Relaxed structures from a DFT study of gaseous HfF4(SMe2); name: (dimethyl sulfide)tetrafluorohafnium

They can include metastable forms and fragments. An ion may have rearranged or come apart. Learned potentials proposed many of the starting structures.

The neutral form of HfF4(SMe2) (2 C, 4 F, 6 H, 1 Hf and 1 S atoms, singlet), relaxed in ωB97X-D3(BJ):
14
pbc="F F F"
Hf -1.121 -1.619 0.617
F -0.438 -1.368 2.4
F -2.703 -0.69 0.026
F -1.817 -3.4 0.778
F 0.219 -1.893 -0.742
C 1.59 0.712 0.641
S -0.178 0.97 0.46
C -0.309 1.281 -1.304
H 1.931 -0.081 -0.038
H 1.76 0.405 1.682
H 2.129 1.649 0.444
H -1.381 1.347 -1.536
H 0.179 2.232 -1.556
H 0.141 0.455 -1.872

The cation of HfF4(SMe2) (2 C, 4 F, 6 H, 1 Hf and 1 S atoms, charge +1, doublet), relaxed in ωB97X-D3(BJ):
14
pbc="F F F"
Hf 0.512 -2.95 0.797
F 0.902 -3.785 -0.854
F -1.07 -3.634 1.573
F 1.98 -3.036 1.984
F 0.201 -1.061 0.402
C -1.259 1.727 0.537
S 0.499 1.67 0.373
C 0.731 1.489 -1.37
H -1.68 0.794 0.129
H -1.642 2.591 -0.031
H -1.497 1.829 1.604
H 0.302 2.369 -1.878
H 1.809 1.42 -1.563
H 0.212 0.576 -1.702

The anion of HfF4(SMe2) (2 C, 4 F, 6 H, 1 Hf and 1 S atoms, charge -1, doublet), relaxed in ωB97X-D3(BJ):
14
pbc="F F F"
Hf -1.561 0.945 0.252
F -2.877 1.957 -0.763
F -2.352 -0.378 1.456
F -1.463 2.285 1.698
F -1.37 -0.405 -1.198
C 1.561 0.456 -1.334
S 0.882 1.501 -0.015
C 0.522 -1.817 1.187
H 2.127 1.081 -2.041
H 0.762 -0.067 -1.874
H 2.249 -0.292 -0.909
H 0.151 -1.918 0.165
H -0.193 -1.811 2.012
H 1.562 -1.536 1.365

The neutral form of HfF3(SMe2) (2 C, 3 F, 6 H, 1 Hf and 1 S atoms, doublet), relaxed in ωB97X-D3(BJ):
13
pbc="F F F"
Hf 1.417 -0.076 1.748
F 2.707 -0.672 0.422
F -0.101 -0.834 2.696
F 2.267 1.21 2.894
C 0.39 0.08 -1.733
S -0.213 -0.836 -0.314
C -1.776 -0.023 0.022
H 1.408 -0.281 -1.93
H 0.423 1.157 -1.515
H -0.25 -0.114 -2.605
H -2.155 -0.45 0.959
H -2.486 -0.221 -0.793
H -1.631 1.059 0.149

The cation of HfF3(SMe2) (2 C, 3 F, 6 H, 1 Hf and 1 S atoms, charge +1, singlet), relaxed in ωB97X-D3(BJ):
13
pbc="F F F"
Hf 1.294 -0.365 1.565
F 2.947 -1.03 0.973
F 0.485 -1.211 3.033
F 1.171 1.513 1.582
C 0.456 0.164 -1.671
S -0.286 -0.879 -0.395
C -1.743 0.065 0.11
H 1.403 -0.308 -1.97
H 0.623 1.187 -1.306
H -0.227 0.171 -2.532
H -2.205 -0.47 0.952
H -2.443 0.072 -0.737
H -1.476 1.092 0.396

The anion of HfF3(SMe2) (2 C, 3 F, 6 H, 1 Hf and 1 S atoms, charge -1, singlet), relaxed in ωB97X-D3(BJ):
13
pbc="F F F"
Hf 0.308 2.635 0.626
F 1.615 1.263 1.084
F -1.175 1.99 -0.463
F 0.462 4.478 1.233
C -0.873 -1.335 0.861
S -0.29 -2.307 -0.536
C 0.598 -1.017 -1.423
H -1.511 -0.506 0.522
H -0.027 -0.92 1.428
H -1.456 -2.004 1.511
H 1.029 -1.474 -2.326
H -0.083 -0.204 -1.714
H 1.403 -0.6 -0.802
